Relaxed structures from a DFT study of these cases:
- bis(ethylcyclopentadienyl)ruthenium adsorbed on a full inhibitor layer of 3-hexyne (bound by hexyne + H* → C6H11*; 2.7 per nm²) on amorphous TiO2 with 4.1 OH per nm²
- the reaction O-[C6H11]* + Ru(EtCp)2 → O-Ru(EtCp)* + [C6H11]EtCp (Ru(EtCp)2 = bis(ethylcyclopentadienyl)ruthenium) at a full inhibitor layer of 3-hexyne (bound by hexyne + H* → C6H11*; 2.7 per nm²) on amorphous TiO2 with 4.1 OH per nm²
- the reaction O-H* + Ru(EtCp)2 → O-Ru(EtCp)* + EtCpH (Ru(EtCp)2 = bis(ethylcyclopentadienyl)ruthenium) at a full inhibitor layer of 3-hexyne (bound by hexyne + H* → C6H11*; 2.7 per nm²) on amorphous TiO2 with 4.1 OH per nm²
- bis(ethylcyclopentadienyl)ruthenium adsorbed on a full inhibitor layer of 3-hexyne (bound by hexyne + H* → C6H11*; 2.7 per nm²), less one molecule per cell, on amorphous TiO2 with 4.1 OH per nm²
- the reaction O-H* + Ru(EtCp)2 → O-Ru(EtCp)* + EtCpH (Ru(EtCp)2 = bis(ethylcyclopentadienyl)ruthenium) at a full inhibitor layer of 3-hexyne (bound by hexyne + H* → C6H11*; 2.7 per nm²), less one molecule per cell, on amorphous TiO2 with 4.1 OH per nm²
- the reaction O-[C6H11]* + Ru(EtCp)2 → O-Ru(EtCp)* + [C6H11]EtCp (Ru(EtCp)2 = bis(ethylcyclopentadienyl)ruthenium) at a full inhibitor layer of 3-hexyne (bound by hexyne + H* → C6H11*; 2.7 per nm²), less one molecule per cell, on amorphous TiO2 with 4.1 OH per nm²

They can include metastable forms and reference structures, such as a clean host or a free molecule. Learned potentials proposed many of the starting structures, and made any amorphous part.

A slab (C24H46O75Ti36), relaxed in r2SCAN+rVV10 with the first 47 atoms held:
181
Lattice="13 0 0 -6.5 11.2583 0 0 0 30" pbc="T T F"
O 7.145 3.862 6
O -3.152 5.491 6.403
O 4.19 3.112 6.476
O 3.922 0.177 6.751
Ti 8.773 4.061 6.781
O -2.293 8.465 6.923
O 9.6 2.466 7.042
Ti 5.65 3.967 7.07
Ti -2.344 6.75 7.475
Ti 3.905 1.723 7.724
O 5.365 5.664 7.66
Ti -2.189 10.043 7.885
O -0.652 6.258 7.987
Ti 9.406 1.253 8.396
O 8.118 4.448 8.43
O 4.618 8.38 8.356
O 4.009 11.092 8.418
O 5.609 2.754 8.466
O 7.615 0.843 8.588
O 2.293 1.978 8.579
O -0.467 9.516 8.633
O -3.709 9.711 8.83
Ti 5.281 6.845 9.042
O 4.681 0.531 9.054
O -3.212 6.684 9.059
O 7.301 7.459 9.077
O 1.489 4.777 9.332
O 6.505 10.214 9.357
Ti 4.756 9.804 9.48
Ti 6.247 1.338 9.596
Ti 8.244 5.801 9.605
Ti 0.101 5.889 9.558
Ti -5.105 9.102 9.731
O 9.809 2.031 9.945
O 3.756 6.204 9.909
Ti 1.299 1.832 10.098
Ti 0.307 9.35 10.187
O 2.165 9.78 10.227
O -0.526 1.768 10.281
O 6.402 5.481 10.282
O 0.693 7.411 10.531
Ti 2.87 4.807 10.566
O -1.097 5.112 10.661
O 4.293 3.589 10.766
O 5.373 8.192 10.752
O -0.17 11.157 10.923
O 1.778 0.325 10.963
O 6.785 2.574 11.091
Ti 10.989 1.418 11.195
O 8.897 5.043 11.16
O 1.799 3.084 11.344
O -1.378 8.981 11.273
O 4.385 10.728 11.26
Ti 5.802 4.257 11.443
O -4.391 8.759 11.436
Ti -2.454 4.954 11.833
Ti 2.673 10.136 11.957
O 10.689 3.051 12.143
O 1.947 5.516 12.099
O 8.785 0.729 12.177
O 4.661 5.609 12.324
Ti 1.527 7.304 12.283
O 3.131 8.147 12.328
Ti -2.833 8.579 12.327
Ti 5.082 7.527 12.376
O 0.941 9.357 12.437
O -2.432 6.767 12.521
Ti -0.743 10.422 12.622
Ti 2.158 0.088 12.733
Ti 7.476 1.854 12.701
O -2.69 10.607 12.731
O 6.805 6.975 12.994
O 11.912 1.184 13.098
Ti 1.845 3.399 13.219
O 6.243 3.904 13.344
O 6.271 0.737 13.473
O 5.503 8.999 13.456
O 2.184 1.655 13.583
O -5.55 10.359 13.665
O -2.194 4.752 13.772
Ti -1.5 2.984 13.875
O 0.528 6.907 13.863
O 0.236 3.623 13.988
H 0.255 5.981 13.968
Ti 7.328 8.353 14.016
O -1.148 9.143 13.957
O 3.502 10.47 14.014
Ti 5.447 10.823 13.98
O 8.324 2.657 14.147
Ti 4.707 5.015 14.141
O -3.76 8.177 14.065
O 3.193 4.056 14.248
Ti -2.895 6.441 14.428
O 4.262 6.768 14.543
H 7.145 0.398 14.904
Ti 7.415 4.247 15.024
O 8.597 5.59 15.03
Ti -0.345 8.248 15.284
O 10.647 2.431 15.354
O 7.883 0.351 15.546
O -1.564 6.803 15.525
O 1.425 8.863 15.454
O 5.863 5.036 15.607
Ti 2.768 10.003 15.63
H -3.171 10.736 15.6
O 6.743 8 15.68
O 5.812 11.209 15.67
H 1.144 1.609 15.787
H 4.975 0.03 15.899
Ti 8.955 1.911 15.898
Ti 5.051 7.405 16.087
C 3.965 0.016 16.308
O 4.041 8.9 16.324
H 3.618 1.048 16.366
H 1.626 5.419 16.439
O 7.883 3.246 16.504
C -0.066 0.225 16.844
C 0.829 1.433 16.818
H 2.574 6.839 16.809
O -0.974 9.06 16.775
O 9.831 0.278 16.884
H -0.683 2.998 16.853
C 2.126 5.95 17.261
H 1.736 1.199 17.379
C 0.204 2.697 17.407
H 0.917 3.52 17.362
H 10.4 2.568 17.638
C -2.01 9.192 17.631
O 4.925 6.636 17.74
C -2.558 10.596 17.677
H 0.329 7.058 17.838
H 5.506 9.888 17.802
H 0.601 10.559 17.771
C 3.169 5.073 17.875
H 7.809 7.881 17.932
C 6.201 10.713 17.917
C 9.489 0.745 18.101
H 4.866 2.614 18.084
H 6.375 4.603 18.134
C 4.444 5.419 18.102
H -1.925 7.189 18.146
H -3.577 10.562 18.07
H 2.854 4.094 18.218
C 9.723 2.063 18.328
C 1.084 6.406 18.285
C -2.43 8.131 18.336
H -1.964 11.19 18.384
H -0.081 2.544 18.45
H 8.482 6.354 18.481
H 0.565 5.553 18.73
C 5.484 4.57 18.769
C 8.223 7.368 18.802
C 0.818 10.898 18.783
H 6.815 0.598 18.926
H 2.818 10.074 18.889
C 5.09 3.126 19.023
C 2.32 11.041 19.028
H 8.326 3.446 19.078
H -2.419 4.536 19.143
H 1.565 6.962 19.093
H 1.021 0.472 19.267
C -3.542 8.104 19.33
C -6.219 10.926 19.275
C 9.201 2.895 19.45
H 5.911 2.595 19.509
H 0.384 10.172 19.473
H 7.442 7.291 19.563
H -3.811 9.119 19.631
H -5.691 10.015 19.576
H 4.216 3.046 19.674
H 5.767 5.064 19.707
C 10.233 3.898 19.96
H 9.008 0.094 20.057
H 11.669 0.878 20.091
H -3.189 7.603 20.24
H 8.84 2.26 20.265
C 5.713 11.221 20.332
H -1.896 3.395 20.384
H 4.987 10.406 20.384
H 9.805 4.545 20.727
H 12.662 0.075 21.32

A slab (C38H64O75RuTi36), relaxed in r2SCAN+rVV10 with the first 47 atoms held:
214
Lattice="13 0 0 -6.5 11.2583 0 0 0 32.5" pbc="T T F"
O 7.145 3.862 6
O -3.152 5.491 6.403
O 4.19 3.112 6.476
O 3.922 0.177 6.751
Ti 8.773 4.061 6.781
O -2.293 8.465 6.923
O 9.6 2.466 7.042
Ti 5.65 3.967 7.07
Ti -2.344 6.75 7.476
Ti 3.905 1.723 7.724
O 5.365 5.664 7.66
Ti -2.189 10.043 7.885
O -0.652 6.258 7.987
Ti 9.406 1.253 8.396
O 8.118 4.448 8.43
O 4.618 8.38 8.356
O 4.009 11.092 8.418
O 5.609 2.754 8.466
O 7.615 0.843 8.588
O 2.293 1.978 8.579
O -0.467 9.516 8.633
O -3.709 9.711 8.83
Ti 5.281 6.845 9.042
O 4.681 0.531 9.054
O -3.212 6.684 9.059
O 7.301 7.459 9.077
O 1.489 4.777 9.332
O 6.505 10.214 9.358
Ti 4.756 9.804 9.48
Ti 6.247 1.338 9.596
Ti 8.244 5.801 9.605
Ti 0.101 5.889 9.558
Ti -5.105 9.102 9.731
O 9.809 2.031 9.945
O 3.756 6.204 9.909
Ti 1.299 1.832 10.098
Ti 0.307 9.35 10.187
O 2.165 9.78 10.227
O -0.526 1.768 10.281
O 6.402 5.481 10.282
O 0.693 7.411 10.531
Ti 2.87 4.807 10.566
O -1.097 5.112 10.661
O 4.293 3.589 10.766
O 5.373 8.192 10.752
O -0.17 11.157 10.923
O 1.778 0.325 10.963
O 6.781 2.579 11.048
Ti 10.99 1.41 11.191
O 8.903 5.05 11.158
O 1.804 3.098 11.313
O -1.353 8.968 11.328
O 4.386 10.716 11.274
O -4.429 8.726 11.431
Ti 5.805 4.268 11.455
Ti -2.452 4.945 11.831
Ti 2.663 10.141 11.967
O 10.679 3.048 12.136
O 1.961 5.503 12.118
O 8.77 0.712 12.177
Ti 1.526 7.312 12.3
Ti -2.875 8.555 12.293
O 4.704 5.601 12.423
Ti 5.114 7.515 12.373
O 3.14 8.12 12.384
O 0.949 9.342 12.435
O -2.412 6.759 12.522
Ti -0.744 10.407 12.642
Ti 2.175 0.108 12.731
Ti 7.438 1.867 12.671
O -2.692 10.539 12.751
O 6.832 7.012 12.982
O 11.906 1.181 13.077
Ti 1.876 3.476 13.18
O 6.398 3.871 13.275
O 6.241 0.77 13.441
O 2.234 1.704 13.503
O 5.481 8.985 13.481
O -5.571 10.402 13.63
Ti -1.476 2.977 13.849
O -2.212 4.739 13.783
O 0.247 3.66 13.902
O 0.525 6.957 13.884
H 0.243 6.034 13.985
O -3.717 8.199 14.032
Ti 7.347 8.417 13.986
Ti 5.391 10.823 13.976
O 3.495 10.453 14.109
O 8.36 2.542 14.16
O -0.982 9.315 14.156
O 3.201 4.086 14.269
Ti 4.774 4.969 14.26
Ti -2.904 6.433 14.414
H 7.246 0.304 14.841
O 4.461 6.623 14.879
Ti 7.513 4.119 15.009
O 8.538 5.609 14.97
O 10.729 2.371 15.334
H 3.097 0.462 15.394
H 0.878 1.821 15.354
Ti -0.327 8.272 15.424
O -1.606 6.843 15.537
H -3.009 9.995 15.492
O 7.899 0.28 15.565
O 1.489 8.772 15.613
O 5.901 4.493 15.668
O 6.866 8.167 15.674
O 5.779 11.237 15.66
Ti 2.771 9.979 15.771
Ti 9.042 1.843 15.859
H 5.483 0.189 15.967
C -3.099 10.917 16.066
Ti 5.21 7.594 16.318
C 0.763 1.726 16.432
O 8.192 3.213 16.552
H -0.796 3.25 16.614
O 4.061 9.016 16.595
C 4.727 0.01 16.734
C 0.009 0.453 16.697
H 1.775 1.606 16.819
H 0.854 3.846 16.793
H -3.89 10.776 16.804
H 8.116 6.401 16.93
C 0.183 3.014 17.017
O -0.88 9.064 16.97
O 9.698 0.375 17.063
H 3.29 4.782 17.097
H 4.64 0.933 17.311
C -1.312 10.156 17.62
O 5.58 6.748 17.758
H -4.947 8.924 17.801
C 6.553 11.022 17.846
H 1.597 6.106 17.863
C 8.38 6.717 17.925
H 5.959 10.115 17.924
H 3.325 2.47 18.009
H 10.553 2.617 17.992
H 4.76 4.517 17.99
H 0.077 2.94 18.098
C 3.682 4.609 18.105
C 9.939 0.653 18.38
C 8.299 8.064 18.401
C 3.06 3.32 18.643
H 1.978 3.414 18.664
C 2.169 6.425 18.736
C 10.336 1.878 18.76
H 3.155 9.854 18.756
H 8.922 4.795 18.898
H -4.64 10.841 18.946
C 0.911 0.136 19.012
H 1.19 1.192 18.971
C 3.325 5.79 18.968
C 8.769 5.862 18.979
H 1.27 8.347 18.967
C -1.364 10.182 18.962
C 3.133 10.788 19.323
H 0.978 11.017 19.27
H -0.523 6.683 19.352
H 3.76 0.506 19.451
Ru 6.807 6.804 19.467
H -1.044 9.292 19.495
H 5.435 0.948 19.61
H 5.505 3.431 19.583
C 1.496 7.462 19.574
H 3.381 3.089 19.656
H -1.338 4.108 19.738
C 4.732 0.12 19.776
C -4.374 8.026 19.78
H 4.355 8.409 19.807
C 1.78 10.967 20.008
H 3.923 10.721 20.076
C 10.475 2.343 20.177
H -0.378 2.72 20.243
C 4.175 6.135 20.18
C 8.928 6.671 20.153
C 0.182 6.924 20.154
C 4.804 7.53 20.244
C -1.319 3.249 20.413
H 2.144 7.795 20.388
H -4.337 8.877 20.444
H 6.442 10.032 20.372
C -6.232 11.074 20.356
H 12.395 0.443 20.533
H 9.574 2.9 20.466
C 5.456 5.355 20.519
H 8.265 0.629 20.593
C 5.573 3.859 20.583
H 7.72 3.746 20.734
H 0.36 6.014 20.732
H 1.563 10.131 20.676
H -0.296 7.658 20.809
H 10.509 1.489 20.859
H 4.706 3.47 21.136
H 3.501 6.048 21.055
H 6.885 2.258 21.179
C 6.842 3.346 21.243
C 5.797 7.541 21.235
H -5.529 11.229 21.18
H -2.435 5.992 21.27
C -1.826 11.074 21.267
H -1.31 3.627 21.438
C 6.202 6.178 21.41
C -3.493 6.213 21.455
H -2.564 10.295 21.477
H -0.859 10.716 21.632
H 9.059 5.259 21.745
H 6.211 8.397 21.747
H 4.402 0.7 21.847
H 6.949 5.836 22.108
H 6.903 3.617 22.3
H -3.028 8.13 22.353
C -3.595 7.227 22.587
H 8.371 7.524 22.775
H -3.19 6.814 23.511

A slab (C25H44O75RuTi36), relaxed in r2SCAN+rVV10 with the first 47 atoms held:
181
Lattice="13 0 0 -6.5 11.2583 0 0 0 32.5" pbc="T T F"
O 7.145 3.862 6
O -3.152 5.491 6.403
O 4.19 3.112 6.476
O 3.922 0.177 6.751
Ti 8.773 4.061 6.781
O -2.293 8.465 6.923
O 9.6 2.466 7.042
Ti 5.65 3.967 7.07
Ti -2.344 6.75 7.476
Ti 3.905 1.723 7.724
O 5.365 5.664 7.66
Ti -2.189 10.043 7.885
O -0.652 6.258 7.987
Ti 9.406 1.253 8.396
O 8.118 4.448 8.43
O 4.618 8.38 8.356
O 4.009 11.092 8.418
O 5.609 2.754 8.466
O 7.615 0.843 8.588
O 2.293 1.978 8.579
O -0.467 9.516 8.633
O -3.709 9.711 8.83
Ti 5.281 6.845 9.042
O 4.681 0.531 9.054
O -3.212 6.684 9.059
O 7.301 7.459 9.077
O 1.489 4.777 9.332
O 6.505 10.214 9.358
Ti 4.756 9.804 9.48
Ti 6.247 1.338 9.596
Ti 8.244 5.801 9.605
Ti 0.101 5.889 9.558
Ti -5.105 9.102 9.731
O 9.809 2.031 9.945
O 3.756 6.204 9.909
Ti 1.299 1.832 10.098
Ti 0.307 9.35 10.187
O 2.165 9.78 10.227
O -0.526 1.768 10.281
O 6.402 5.481 10.282
O 0.693 7.411 10.531
Ti 2.87 4.807 10.566
O -1.097 5.112 10.661
O 4.293 3.589 10.766
O 5.373 8.192 10.752
O -0.17 11.157 10.923
O 1.778 0.325 10.963
O 6.785 2.582 11.061
Ti 10.988 1.416 11.202
O 8.9 5.042 11.156
O 1.812 3.079 11.344
O -1.39 8.994 11.273
O 4.397 10.716 11.284
Ti 5.805 4.262 11.444
O -4.397 8.767 11.428
Ti -2.446 4.941 11.827
Ti 2.664 10.133 11.959
O 8.775 0.725 12.134
O 1.964 5.527 12.101
O 10.682 3.046 12.155
O 4.683 5.594 12.336
Ti 1.512 7.298 12.296
O 3.119 8.153 12.332
Ti -2.853 8.585 12.324
Ti 5.055 7.514 12.378
O 0.927 9.362 12.432
O -2.432 6.778 12.489
Ti -0.759 10.412 12.61
Ti 2.117 0.039 12.732
Ti 7.457 1.84 12.653
O -2.715 10.593 12.745
O 6.802 6.987 12.955
O 11.927 1.182 13.089
Ti 1.895 3.354 13.215
O 6.297 3.9 13.339
O 6.238 0.75 13.436
O 2.153 1.601 13.59
O 5.425 8.914 13.607
O -5.611 10.288 13.629
O -2.077 4.784 13.747
O 0.469 6.913 13.847
Ti -1.444 2.989 13.87
O 0.293 3.633 13.958
H 0.218 5.981 13.955
O -1.159 9.151 13.969
O 3.461 10.526 14.027
Ti 5.401 10.802 13.961
O 8.369 2.615 14.079
O -3.78 8.163 14.062
Ti 7.296 8.288 14.065
O 3.28 3.976 14.226
Ti 4.745 5.001 14.173
Ti -2.849 6.45 14.381
O 4.186 6.695 14.517
H 7.097 0.395 14.83
O 8.631 5.547 14.834
Ti 7.489 4.197 14.999
Ti -0.378 8.272 15.318
O 10.732 2.467 15.367
O 1.423 8.817 15.397
O 7.804 0.353 15.509
H -1.776 11.19 15.456
H 0.64 1.996 15.563
O -1.603 6.834 15.577
Ti 2.647 10.074 15.644
O 5.836 11.195 15.632
O 5.949 4.927 15.661
O 6.727 7.755 15.714
Ti 9.012 1.875 15.773
Ti 4.838 7.602 16.021
H 4.07 1.403 16.168
C 4.2 0.33 16.323
H -3.287 11.116 16.348
O 3.957 9.146 16.431
O 8.063 3.158 16.486
C 0.176 0.253 16.649
C 0.775 1.63 16.577
H 1.854 1.551 16.717
O -0.895 9.174 16.785
O 9.649 0.415 16.963
Ru 6.782 6.212 17.321
H -0.863 2.765 17.437
H 0.693 3.61 17.433
O 4.721 6.596 17.399
H 5.967 0.515 17.537
H 9.419 4.95 17.458
H 6.415 9.648 17.547
C 4.974 0.051 17.609
C 0.21 2.64 17.573
C -6.079 10.606 17.607
H -3.752 7.616 17.701
C -1.333 9.844 17.863
C 8.683 5.482 18.039
H 1.624 9.626 18.024
H 9.942 2.627 18.205
C 8.603 6.892 18.184
C 9.855 0.544 18.318
H 4.475 0.505 18.467
H 1.909 0.49 18.629
H 0.385 2.319 18.601
H 4.089 9.843 18.622
H 7.364 3.848 18.847
C 7.591 4.901 18.783
H -4.449 10.016 18.83
C -5.176 10.836 18.772
C 9.977 1.762 18.864
C 7.489 7.2 19.035
H -1.277 8.127 19.021
C -1.509 9.19 19.024
C 1.974 9.836 19.04
C 3.346 10.509 19.065
H 7.17 8.186 19.333
C 6.868 5.957 19.424
H 1.216 10.467 19.51
H 2.001 8.877 19.56
H 4.588 7.542 19.658
H 4.996 5.072 19.839
H -0.121 0.524 20.084
H -1.162 3.41 20.101
H 10.281 4.235 20.083
H 3.64 10.696 20.098
C -5.943 10.926 20.096
H -2.422 10.739 20.193
C 10.13 2.085 20.322
C 5.672 5.792 20.307
C -1.919 9.779 20.336
H 6.446 10.035 20.262
C 10.84 3.418 20.544
C 4.926 7.089 20.591
H -3.75 8.64 20.622
H 10.675 1.29 20.839
H 9.143 2.13 20.803
H -1.022 9.999 20.933
H -5.26 11.031 20.941
H 5.56 7.803 21.123
C -2.813 8.841 21.145
H 6.007 5.341 21.249
H 4.051 6.897 21.215
H -2.319 7.881 21.308
H -2.06 3.638 21.607
H -3.052 9.267 22.121

A slab (C32H54O75RuTi36), relaxed in r2SCAN+rVV10 with the first 47 atoms held:
198
Lattice="13 0 0 -6.5 11.2583 0 0 0 32.5" pbc="T T F"
O 7.145 3.862 6
O -3.152 5.491 6.403
O 4.19 3.112 6.476
O 3.922 0.177 6.751
Ti 8.773 4.061 6.781
O -2.293 8.465 6.923
O 9.6 2.466 7.042
Ti 5.65 3.967 7.07
Ti -2.344 6.75 7.476
Ti 3.905 1.723 7.724
O 5.365 5.664 7.66
Ti -2.189 10.043 7.885
O -0.652 6.258 7.987
Ti 9.406 1.253 8.396
O 8.118 4.448 8.43
O 4.618 8.38 8.356
O 4.009 11.092 8.418
O 5.609 2.754 8.466
O 7.615 0.843 8.588
O 2.293 1.978 8.579
O -0.467 9.516 8.633
O -3.709 9.711 8.83
Ti 5.281 6.845 9.042
O 4.681 0.531 9.054
O -3.212 6.684 9.059
O 7.301 7.459 9.077
O 1.489 4.777 9.332
O 6.505 10.214 9.358
Ti 4.756 9.804 9.48
Ti 6.247 1.338 9.596
Ti 8.244 5.801 9.605
Ti 0.101 5.889 9.558
Ti -5.105 9.102 9.731
O 9.809 2.031 9.945
O 3.756 6.204 9.909
Ti 1.299 1.832 10.098
Ti 0.307 9.35 10.187
O 2.165 9.78 10.227
O -0.526 1.768 10.281
O 6.402 5.481 10.282
O 0.693 7.411 10.531
Ti 2.87 4.807 10.566
O -1.097 5.112 10.661
O 4.293 3.589 10.766
O 5.373 8.192 10.752
O -0.17 11.157 10.923
O 1.778 0.325 10.963
O 6.786 2.574 11.06
Ti 10.989 1.423 11.2
O 8.907 5.044 11.158
O 1.802 3.089 11.332
O -1.391 8.986 11.263
O 4.39 10.723 11.276
Ti 5.807 4.257 11.441
O -4.386 8.771 11.433
Ti -2.448 4.953 11.843
Ti 2.666 10.135 11.962
O 1.955 5.513 12.111
O 8.769 0.725 12.152
O 10.701 3.056 12.15
Ti 1.509 7.299 12.303
Ti -2.833 8.575 12.337
O 4.682 5.594 12.366
Ti 5.077 7.513 12.366
O 3.123 8.127 12.355
O 0.933 9.356 12.431
O -2.439 6.765 12.536
Ti -0.753 10.416 12.611
Ti 2.138 0.057 12.725
Ti 7.452 1.85 12.67
O -2.7 10.607 12.738
O 6.795 6.98 13.001
O 11.912 1.182 13.098
Ti 1.87 3.399 13.202
O 6.325 3.871 13.302
O 6.252 0.744 13.452
O 2.188 1.642 13.535
O 5.449 8.957 13.505
O -5.595 10.338 13.651
O -2.185 4.756 13.796
Ti -1.466 2.993 13.885
O 0.501 6.928 13.878
O -1.18 9.115 13.917
O 0.266 3.627 13.971
H 0.237 6.002 13.998
O 3.47 10.478 14.013
Ti 5.404 10.804 13.952
O 8.388 2.608 14.11
O -3.793 8.172 14.068
Ti 7.297 8.341 14.055
O 3.239 4.009 14.242
Ti 4.75 4.963 14.185
Ti -2.923 6.444 14.441
O 4.286 6.68 14.683
H 7.101 0.379 14.915
Ti 7.475 4.16 15.016
O 8.546 5.584 14.998
Ti -0.413 8.303 15.325
O 10.759 2.415 15.392
O 1.383 8.871 15.431
O 7.86 0.346 15.529
H 1.172 1.405 15.476
H 4.735 0.59 15.595
O 5.88 4.724 15.635
O -1.646 6.87 15.572
Ti 2.69 10.042 15.64
O 6.711 7.985 15.721
O 5.775 11.147 15.656
Ti 9.033 1.869 15.799
Ti 4.979 7.514 16.156
O 3.978 8.99 16.414
C 1.027 1.289 16.548
O 8.09 3.18 16.519
C 4.74 1.044 16.589
H 3.959 1.808 16.606
H 1.194 6.185 16.582
H 5.7 1.545 16.735
O -0.94 9.362 16.683
C -0.012 0.226 16.762
H -0.237 3.042 16.817
O 9.725 0.342 16.884
H 1.976 0.921 16.943
H 1.499 3.365 16.921
H 10.646 0.34 17.19
C 0.714 2.648 17.176
H 10.481 4.166 17.498
H -2.925 10.715 17.49
H 7.633 6.12 17.648
C 0.847 6.388 17.6
O 4.802 6.519 17.645
H 0.101 7.191 17.596
H 5.466 3.938 17.719
H -4.836 8.752 17.746
C -0.886 10.225 17.712
C -1.985 11.246 17.676
C 6.237 10.87 17.932
H 0.328 5.494 17.951
H 5.48 10.089 17.953
H 2.574 7.597 18.076
H 0.657 2.584 18.264
C 8.385 6.589 18.265
C -4.334 7.988 18.321
C 4.223 5.523 18.36
C 10.531 3.844 18.54
C 2.023 6.758 18.508
H 0.832 9.353 18.487
H 10.522 2.75 18.566
C 0.091 10.136 18.63
H 4.432 0.473 18.65
C 5.16 4.391 18.666
H 7.39 1.567 18.769
C 2.946 5.613 18.762
H -1.51 4.179 18.942
H 1.317 0.552 19.026
H 8.432 3.966 19.019
H 6.074 4.835 19.079
H 3.733 2.837 19.185
C 9.267 5.907 19.164
C -6.051 11.172 19.21
H 8.723 0.555 19.309
C 9.368 4.428 19.344
H 2.547 4.779 19.328
C -3.272 8.182 19.257
H 1.621 7.107 19.467
H -2.819 9.125 19.524
C 7.736 0.927 19.586
C 4.611 3.333 19.608
H -5.664 10.23 19.617
H 5.368 2.57 19.793
C -2.9 6.902 19.771
C 0.259 11.028 19.82
H -0.799 1.555 19.904
H 5.792 0.174 20.133
C 12.536 0.575 20.247
Ru 8.031 7.296 20.305
H 9.495 4.184 20.403
H 5.145 11.228 20.431
H 7.838 1.544 20.483
H 5.267 6.291 20.54
H -2.124 6.713 20.5
H 5.602 8.945 20.532
H 4.323 3.76 20.572
H 0.62 10.427 20.661
C 6.037 6.825 21.076
C 6.21 8.24 21.078
H 0.054 0.703 21.2
H 6.918 4.189 21.392
C 7.028 6.242 21.929
C 7.308 8.549 21.938
H -5.31 9.535 22.157
C 7.151 4.793 22.274
H 8.19 4.571 22.537
C 7.809 7.318 22.464
H 8.639 7.211 23.147
H 5.185 4.591 23.173
C 6.228 4.397 23.428
H 6.329 3.337 23.668
H 6.461 4.974 24.325
